Relaxed structures: amorphous Sb59As9S32

A learned potential made each cell by melting and quenching, and DFT then relaxed it at 0 K.

A cell of the glass, with its volume free (9 As, 32 S and 59 Sb atoms), relaxed in r2SCAN+rVV10:
100
Lattice="14.2355 0 0 0 14.2355 0 0 0 14.2355" pbc="T T T"
Sb 14.193 6.023 0.202
S 13.309 13.846 0.411
S 3.968 3.329 0.845
Sb 5.47 9.555 0.813
S 4.596 11.842 0.788
As 6.347 0.369 0.931
S 9.651 9.743 1.021
Sb 10.152 4.585 1.054
Sb 11.817 8.545 1.07
Sb 12.287 2.71 1.582
Sb 3.239 0.969 1.674
Sb 6.902 2.841 1.893
Sb 7.425 6.204 2.037
Sb 3.059 8.438 1.98
Sb 11.417 12.671 2.6
S 1.231 2.133 2.718
As 7.788 13.507 2.703
Sb 3.084 4.44 2.907
Sb 13.444 5.381 2.93
As 4.802 6.574 2.927
Sb 1.526 12.537 2.873
As 8.965 1.42 3.025
S 6.616 10.198 2.988
Sb 8.585 8.737 3.147
Sb 13.508 10.717 3.051
As 11.292 6.998 3.218
Sb 3.35 10.581 4.031
Sb 4.991 2.619 4.13
Sb 12.561 0.504 4.311
Sb 0.582 7.588 4.262
Sb 5.775 13.253 4.515
Sb 8.222 5.412 4.749
As 10.124 11.865 4.885
Sb 1.922 1.871 5.205
Sb 0.677 13.49 5.444
Sb 4.951 7.123 5.533
S 7.448 7.646 5.494
Sb 9.11 1.435 5.641
S 2.044 5.994 5.608
S 1.604 9.898 5.622
Sb 12.302 7.727 5.679
Sb 12.392 10.642 5.713
Sb 7.255 11.211 6.014
Sb 13.796 3.287 6.134
Sb 5.894 4.407 6.162
As 10.884 13.777 6.267
Sb 6.567 0.619 6.767
Sb 10.333 3.768 7.048
S 5.512 9.88 7.222
S 3.466 12.834 7.412
Sb 0.904 5.306 7.751
Sb 2.723 8.676 7.798
S 7.592 12.865 7.848
S 3.372 2.05 7.861
As 0.002 8.522 8.116
Sb 13.403 1.34 8.199
S 10.145 9.23 8.258
Sb 0.055 11.2 8.252
S 7.836 6.141 8.473
As 8.15 3.924 8.622
S 11.101 2.101 8.712
Sb 3.495 4.438 8.859
Sb 4.188 11.014 8.948
S 11.565 6.108 9.074
Sb 2.795 0.1 9.269
S 12.335 12.024 9.564
S 3.461 7.199 9.843
Sb 9.517 7.395 9.842
Sb 9.359 10.959 9.831
S 0.289 2.443 10.121
Sb 5.491 0.505 10.296
Sb 12.983 7.7 10.329
S 7.406 9.509 10.353
S 1.421 11.421 10.478
Sb 9.044 0.858 10.885
S 0.212 5.819 11.022
Sb 9.043 3.762 11.246
Sb 13.911 13.081 11.172
Sb 12.876 3.834 11.356
Sb 2.696 3.899 11.62
Sb 6.163 6.555 11.565
S 6.607 4.111 11.676
S 6.096 12.793 11.677
S 11.386 0.81 11.773
Sb 2.377 8 11.911
S 10.357 10.126 11.956
S 4.278 9.562 12.306
Sb 4.579 1.935 12.614
Sb 8.076 9.692 12.833
Sb 3.256 11.815 12.903
S 7.968 7.214 13.213
Sb 7.95 13.574 13.205
Sb 3.864 5.977 13.309
Sb 11.468 6.332 13.424
S 2.652 0.471 13.559
Sb 13.247 11.617 13.578
Sb 0.08 3.216 13.8
S 9.055 2.908 13.893
Sb 10.924 0.707 14.224
S 1.27 10.811 14.169

A cell of the glass, with its volume free (9 As, 32 S and 59 Sb atoms), relaxed in r2SCAN+rVV10:
100
Lattice="14.2666 0 0 0 14.2666 0 0 0 14.2666" pbc="T T T"
S 2.224 9.436 0.173
Sb 7.583 13.245 0.215
S 11.634 12.544 0.319
Sb 4.567 1.95 0.397
S 6.403 5.861 0.428
S 12.81 1.42 0.578
Sb 8.204 2.875 0.562
Sb 3.434 12.572 0.893
S 10.065 5.985 0.993
Sb 4.239 8.366 1.186
Sb 0.221 3.125 1.268
Sb 10.787 10.453 1.341
S 9.084 0.69 1.394
Sb 12.826 8.344 1.354
S 2.402 5.494 1.63
Sb 7.61 10.573 1.619
Sb 0.886 10.116 2.15
Sb 5.494 14.102 2.135
Sb 11.709 0.369 2.542
S 5.184 10.363 2.475
S 1.955 1.967 2.574
Sb 7.549 5.748 2.703
Sb 11.033 6.742 3.111
As 8.692 8.145 3.138
Sb 4.066 4.467 3.245
S 13.321 3.917 3.348
Sb 0.822 6.562 3.287
Sb 10.962 3.13 3.432
S 2.223 8.613 3.553
S 10.791 11.349 3.703
S 13.921 13.775 3.703
S 5.393 6.506 3.784
Sb 8.376 11.774 4.228
Sb 0.804 1.391 4.715
Sb 2.862 12.327 5.207
Sb 2.052 4.89 5.339
S 3.025 0.477 5.402
Sb 6.894 1.202 5.392
Sb 5.159 9.43 5.374
S 5.747 3.419 5.615
Sb 8.073 9.195 5.559
S 5.271 11.952 5.568
Sb 12.166 9.051 5.706
As 11.334 2.049 5.819
Sb 8.418 5.122 5.925
S 14.003 7.399 5.987
S 13.729 10.925 5.953
Sb 12.148 12.853 6.171
S 10.662 6.036 6.49
S 3.245 6.659 6.51
Sb 1.8 8.701 6.77
Sb 8.99 2.497 6.952
Sb 12.291 4.249 7.051
S 2.373 11.89 7.627
S 13.686 14.197 7.554
As 5.665 0.389 7.663
Sb 4.715 2.932 7.864
S 4.702 9.123 7.937
S 11.136 9.263 7.982
Sb 8.178 11.945 8.05
Sb 7.092 6.071 8.328
Sb 10.989 11.659 8.624
Sb 4.582 11.474 8.688
Sb 7.936 0.383 9.126
S 11.049 3.675 9.107
As 6.915 3.563 9.231
As 13.345 6.777 9.197
Sb 0.633 4.565 9.256
Sb 0.352 12.833 9.471
Sb 1.111 8.483 9.58
Sb 9.644 6.442 9.766
S 1.537 0.657 9.895
Sb 2.9 6.236 9.863
Sb 11.811 1.47 10.101
Sb 8.306 9.003 10.098
As 7.233 12.455 10.556
S 3.583 2.987 10.862
Sb 12.457 9.726 11.084
Sb 3.544 14.17 11.125
Sb 2.985 11.201 11.154
As 12.343 7.036 11.443
Sb 5.97 7.825 11.357
S 12.858 13.182 11.391
Sb 5.71 4.094 11.56
Sb 13.911 3.596 11.728
S 10.089 1.744 11.793
S 8.757 5.124 11.843
Sb 9.404 12.739 12.037
Sb 9.845 9.926 12.364
Sb 6.68 1.598 12.736
Sb 2.615 6.463 12.678
Sb 2.304 3.604 12.928
Sb 5.149 11.785 12.955
S 13.871 10.103 13.078
Sb 10.512 3.729 13.192
Sb 14.057 6.127 13.286
Sb 8.021 7.119 13.346
As 5.934 9.349 13.525
Sb 13.899 12.515 13.5
As 2.613 0.398 13.601

A cell of the glass, with its volume free (9 As, 32 S and 59 Sb atoms), relaxed in r2SCAN+rVV10:
100
Lattice="14.1889 0 0 0 14.1889 0 0 0 14.1889" pbc="T T T"
Sb 13.407 2.365 0.106
S 6.117 4.507 0.102
Sb 5.142 1.317 0.225
As 8.356 9.463 0.214
S 13.875 14.072 0.297
S 2.007 8.422 0.363
Sb 3.501 4.201 1.247
S 3.604 13.804 1.165
Sb 11.548 7.417 1.291
Sb 0.487 10.049 1.524
Sb 7.363 5.921 1.621
S 11.454 2.361 1.669
Sb 7.068 11.911 1.723
Sb 11.374 11.9 1.743
Sb 5.699 8.3 2.009
S 6.334 1.542 2.37
Sb 9.909 9.52 2.441
Sb 9.235 13.689 2.417
S 1.389 3.254 2.547
Sb 3.234 6.866 2.574
Sb 0.07 6.119 3.214
S 3.661 10.873 3.22
Sb 4.843 13.069 3.202
Sb 8.814 3.835 3.415
Sb 4.949 3.279 3.581
S 0.554 12.588 3.552
As 13.51 8.773 3.696
Sb 2.529 1.685 4.041
Sb 10.337 6.15 4.139
S 6.785 8.208 4.219
Sb 12.487 12.006 4.4
Sb 12.588 0.726 4.553
S 3.866 5.927 4.806
Sb 12.537 4.483 4.867
Sb 7.753 11.072 4.891
Sb 9.847 1.524 5.184
As 1.25 9.121 5.22
Sb 2.18 11.655 5.155
Sb 7.165 4.562 5.668
Sb 1.537 6.235 5.722
Sb 4.772 8.76 5.836
S 7.079 2.173 6.34
Sb 1.859 3.399 6.288
S 5.789 10.98 6.393
Sb 8.775 13.269 6.528
Sb 8.987 9.015 6.725
S 11.31 9.555 6.841
Sb 9.548 6.02 6.957
S 14.023 12.301 7.121
S 10.736 2.647 7.216
Sb 12.576 6.205 7.211
Sb 12.653 0.28 7.401
S 2.744 0.482 7.489
S 3.999 3.805 7.504
S 5.911 7.243 7.59
Sb 0.981 8.825 7.922
S 3.231 9.845 7.888
Sb 0.749 1.785 8.41
Sb 3.835 6.131 8.399
Sb 10.882 11.691 8.382
Sb 6.725 13.645 8.516
As 6.891 2.112 8.601
As 8.466 10.508 8.959
Sb 3.781 13.155 9.119
Sb 0.452 11.347 9.297
Sb 13.059 4.378 9.419
Sb 9.452 2.332 9.552
S 9.052 4.864 9.62
Sb 5.614 9.391 9.907
S 1.155 5.185 10.03
S 12.382 10.796 10.238
S 10.192 13.67 10.155
Sb 2.882 2.648 10.586
Sb 9.425 8.713 10.662
Sb 4.942 4.846 10.762
S 14.05 14.142 10.809
S 4.207 0.532 11.008
As 3.36 8.527 11.237
Sb 7.694 12.62 11.233
S 5.394 11.414 11.342
Sb 11.839 6.248 11.396
S 7.147 7.982 11.368
Sb 13.912 8.336 11.382
S 7.76 2.264 11.741
Sb 7.689 4.699 11.738
Sb 11.856 13.708 12.07
As 11.713 2.22 12.174
Sb 1.1 5.991 12.417
S 1.291 11.342 12.616
Sb 9.876 10.742 12.662
S 1.867 2.766 12.763
Sb 4.132 6.578 12.834
Sb 1.457 13.915 12.782
S 13.089 5.181 13.264
Sb 3.378 10.249 13.315
Sb 12.592 9.425 13.709
As 6.94 13.56 13.706
Sb 9.234 6.939 13.83
As 9.251 0.089 14.019
Sb 9.762 2.7 13.972

A cell of the glass, with its volume free (9 As, 32 S and 59 Sb atoms), relaxed in r2SCAN+rVV10:
100
Lattice="14.2858 0 0 0 14.2858 0 0 0 14.2858" pbc="T T T"
Sb 3.645 6.306 0.113
S 12.499 11.517 0.214
Sb 4.336 9.985 0.431
S 11.079 3.837 0.839
Sb 10.608 8.515 0.893
Sb 4.844 3.745 1
As 5.346 12.465 0.981
Sb 13.873 13.362 1.029
S 1.64 11.957 1.146
Sb 13.072 7.024 1.174
S 14.238 2.364 1.264
Sb 3.158 13.945 1.381
Sb 6.717 8.619 1.575
Sb 1.024 4.406 2.106
Sb 8.52 4.767 2.057
S 11.315 0.37 2.259
Sb 6.414 1.196 2.4
Sb 11.773 10.642 2.489
Sb 0.005 9.241 2.637
Sb 12.205 2.656 2.691
S 3.132 3.193 2.669
S 7.956 10.416 2.666
S 6.253 5.149 3.215
Sb 9.678 7.152 3.306
As 12.04 5.931 3.461
S 2.655 6.983 3.545
Sb 6.113 11.869 3.484
S 7.692 13.735 3.648
S 3.172 13.831 3.846
As 9.152 2.968 3.938
Sb 4.276 8.872 3.959
As 13.812 12.399 4.42
Sb 0.916 0.465 4.496
Sb 6.575 3.106 4.646
Sb 11.383 13.616 4.583
Sb 13.659 7.631 4.979
Sb 2.358 10.893 5.005
Sb 3.466 5.257 5.171
Sb 11.496 9.479 5.544
S 12.378 1.402 5.586
As 1.254 3.802 5.566
Sb 10.506 4.257 5.884
As 5.583 7.959 6.109
Sb 8.358 6.134 6.265
S 5.349 13.64 6.348
S 1.091 9.441 6.511
S 1.492 0.201 6.847
Sb 7.743 13.165 6.752
S 7.874 1.352 6.94
Sb 13.361 11.319 6.95
Sb 2.958 2.188 7.124
Sb 3.94 11.907 7.435
Sb 3.52 6.993 7.509
Sb 9.747 8.306 7.639
Sb 6.163 10.066 7.647
S 11.133 12.869 7.566
Sb 0.644 4.953 7.885
Sb 12.119 0.782 7.982
Sb 12.187 6.867 7.964
Sb 9.742 2.529 8.109
S 4.783 4.988 8.361
As 12.467 4.186 8.667
Sb 7.257 4.813 8.71
S 1.746 3.11 9.09
S 7.547 12.626 9.209
S 3.956 0.878 9.6
Sb 13.08 9.044 9.678
Sb 2.465 10.043 9.765
S 0.687 13.33 9.806
Sb 4.986 8.677 9.996
S 7.779 6.854 10.087
Sb 8.763 0.165 10.368
Sb 4.866 12.946 10.452
Sb 1.132 7.618 10.66
Sb 9.639 10.166 10.825
Sb 1.945 0.729 11.152
Sb 13.112 3.438 11.191
Sb 10.906 6.437 11.281
Sb 4.456 3.585 11.358
S 10.696 2.942 11.487
As 7.163 3.632 11.58
Sb 13.86 12.108 11.63
Sb 10.569 12.739 11.825
S 4.069 6.02 12.019
As 11.701 8.914 11.954
Sb 5.675 10.476 12.135
S 13.045 5.649 12.249
S 3.215 13.262 12.386
Sb 7.261 6.155 12.463
Sb 2.005 10.749 12.568
Sb 6.953 14.133 12.6
S 0.957 8.427 12.954
S 13.999 14.22 12.969
S 9.588 6.037 13.334
Sb 8.134 9.803 13.316
S 3.804 2.404 13.401
Sb 10.579 1.842 13.706
Sb 7.678 2.34 14.001
S 1.564 5.097 14.125
Sb 8.797 12.538 14.157

A cell of the glass, with its volume free (9 As, 32 S and 59 Sb atoms), relaxed in r2SCAN+rVV10:
100
Lattice="14.2336 0 0 0 14.2336 0 0 0 14.2336" pbc="T T T"
S 13.163 0.023 0.384
Sb 5.046 11.817 0.367
Sb 1.332 2.546 0.602
S 0.595 9.001 0.83
S 7.706 14.055 0.783
S 6.275 3.271 0.937
S 2.98 4.306 0.91
Sb 11.117 10.598 0.873
Sb 12.45 5.959 1.467
Sb 4.44 0.279 1.839
S 9.747 2.64 1.91
Sb 9.771 6.879 1.863
Sb 11.703 13.139 2.13
S 4.489 10.216 2.153
S 5.468 6.582 2.541
Sb 6.521 8.785 2.546
Sb 1.615 12.388 2.46
Sb 12.747 3.382 2.767
S 8.31 11.584 2.837
Sb 1.875 0.937 3.018
S 13.513 11.695 2.997
Sb 1.865 7.64 3.085
Sb 8.706 4.508 3.156
Sb 8.013 14.025 3.221
S 0.698 4.29 3.661
Sb 13.207 7.617 3.651
Sb 4.209 3.485 3.968
As 5.517 13.398 4.05
S 1.793 9.706 4.352
Sb 4.182 6.297 4.634
Sb 10.47 9.193 4.56
S 13.441 0.926 4.962
Sb 11.056 4.164 4.955
S 6.341 2.875 5.064
As 6.228 9.394 5.091
S 10.91 12.553 5.185
Sb 8.369 11.058 5.273
S 2.254 13.043 5.495
S 12.47 6.139 5.566
Sb 12.706 10.838 5.651
Sb 3.98 10.997 5.691
Sb 11.162 0.703 5.824
S 8.358 6.33 5.885
Sb 0.405 3.8 6.077
Sb 5.499 0.791 6.192
As 2.86 2.637 6.217
Sb 6.237 7.271 6.665
Sb 0.211 13.479 6.697
S 7.85 0.203 6.774
Sb 1.057 8.49 6.76
Sb 10.026 7.889 7.082
S 3.362 9.141 7.4
S 5.135 12.076 7.712
Sb 8.769 2.251 7.855
Sb 4.169 4.342 7.885
Sb 1.616 5.811 7.899
S 12.028 10.181 8.013
As 8.082 9.51 8.109
Sb 1.264 1.324 8.468
Sb 11.674 14.104 8.616
As 1.241 11.72 8.846
Sb 9.578 11.717 8.822
Sb 12.816 2.489 8.986
S 6.843 3.187 8.997
Sb 14.055 9.505 9.335
Sb 12.317 6.557 9.612
Sb 3.772 11.162 9.553
Sb 7.628 6.068 9.668
Sb 5.353 1.287 9.908
As 9.537 0.81 10.036
S 3.679 3.206 10.042
As 0.249 4.975 9.993
Sb 10.396 4.508 10.123
S 8.114 13.294 10.138
As 8.503 8.567 10.287
Sb 5.042 7.371 10.626
Sb 1.185 13.652 10.713
S 3.646 13.368 10.865
As 6.445 9.638 11.108
Sb 10.646 10.228 11.089
S 12.328 12.46 11.498
S 1.82 8.326 11.679
Sb 13.505 2.263 11.765
S 6.065 1.266 12.226
Sb 7.59 5.098 12.348
Sb 1.237 5.994 12.27
Sb 11.509 0.241 12.645
Sb 12.66 6.764 12.58
Sb 11.476 4.103 12.762
S 5.397 6.348 12.828
S 3.117 11.027 13.176
Sb 9.116 11.448 13.174
Sb 4.53 3.278 13.289
Sb 9.28 7.185 13.27
Sb 13.426 10.46 13.341
S 2.923 1.319 13.397
Sb 7.218 9.273 13.619
Sb 0.922 12.691 13.869
Sb 2.775 8.684 13.977
Sb 8.179 2.113 14.149

A cell of the glass, with its volume free (9 As, 32 S and 59 Sb atoms), relaxed in r2SCAN+rVV10:
100
Lattice="14.2493 0 0 0 14.2493 0 0 0 14.2493" pbc="T T T"
S 10.298 1.361 0.016
Sb 6.33 5.459 0.231
Sb 10.11 13.081 0.333
Sb 10.805 9.914 0.522
Sb 13.999 1.77 0.555
S 1.862 0.422 0.711
S 11.933 4.237 0.762
S 14.24 6.967 0.76
Sb 5.379 13.239 0.92
As 7.676 11.843 0.965
S 8.244 4.228 1.145
Sb 4.152 3.709 1.174
Sb 7.522 1.864 1.398
Sb 10.15 7.237 1.361
Sb 3.93 10.856 1.434
Sb 7.453 8.009 2.025
Sb 0.337 11.125 1.981
S 0.893 3.309 2.156
S 12.64 0.611 2.258
Sb 13.466 5.079 2.501
S 3.84 6.429 2.629
S 5.588 2.497 2.867
Sb 11.842 10.956 3.074
Sb 8.104 10.607 3.337
As 5.263 13.27 3.587
Sb 2.816 0.219 3.71
Sb 9.244 1.719 3.706
Sb 1.93 6.927 4.022
Sb 12.397 8.279 3.997
Sb 5.187 10.606 4.012
As 0.712 12.764 4.066
Sb 13.493 1.316 4.446
S 12.083 3.508 4.4
Sb 8.03 4.317 4.44
Sb 5.502 6.931 4.973
Sb 1.889 10.582 5.047
Sb 7.181 0.367 5.214
Sb 9.792 8.246 5.288
Sb 1.431 4.436 5.535
S 11.817 14.176 5.564
Sb 4.812 4.14 5.804
S 3.343 7.739 5.926
As 9.928 5.647 5.992
Sb 8.65 12.309 6.02
S 3.509 0.497 6.098
Sb 12.885 5.164 6.113
Sb 14.064 8.94 6.254
S 7.077 3.364 6.571
Sb 12.335 11.144 6.854
S 6.808 7.969 6.95
Sb 10.652 1.588 7.056
Sb 1.512 1.404 7.245
Sb 6.21 11.541 7.264
As 10.256 9.631 7.559
Sb 2.54 11.745 7.689
S 0.685 13.386 7.719
Sb 2.109 5.899 7.95
S 4.342 4.85 8.136
Sb 5.648 -0.001 8.169
Sb 8.401 5.441 8.181
S 12.718 1.837 8.432
As 9.632 13.796 8.564
S 3.897 8.77 8.887
S 9.919 3.618 9.047
Sb 12.39 4.217 9.015
Sb 11.643 7.974 9.109
S 1.135 10.24 9.151
Sb 6.195 7.957 9.371
As 7.784 0.851 9.502
S 1.08 4.178 9.602
Sb 13.324 11.695 9.614
S 9.406 7.121 9.736
Sb 7.567 10.514 9.713
Sb 2.732 2.336 9.807
S 4.244 13.314 10.051
As 11.619 10.05 10.829
Sb 11.193 14.167 10.801
Sb 3.089 9.446 11.113
Sb 3.872 5.624 11.272
S 1.158 1.233 11.358
Sb 5.662 11.843 11.473
S 1.33 7.794 11.644
S 12.383 2.987 11.739
Sb 10.005 2.373 12.01
Sb 6.142 3.939 12.022
As 9.523 12.512 12.049
Sb 7.394 14.088 11.956
S 11.816 6.726 12.148
S 4.798 7.747 12.239
Sb 8.954 9.298 12.292
S 1.462 12.013 12.515
Sb 2.729 14.14 12.699
Sb 9.44 6.471 12.9
Sb 13.276 4.987 13.076
Sb 13.092 9.598 13.056
S 2.618 5.018 13.329
S 4.852 2.326 13.357
Sb 13.625 12.41 13.774
Sb 2.212 7.364 14.005
Sb 6.651 9.571 13.989
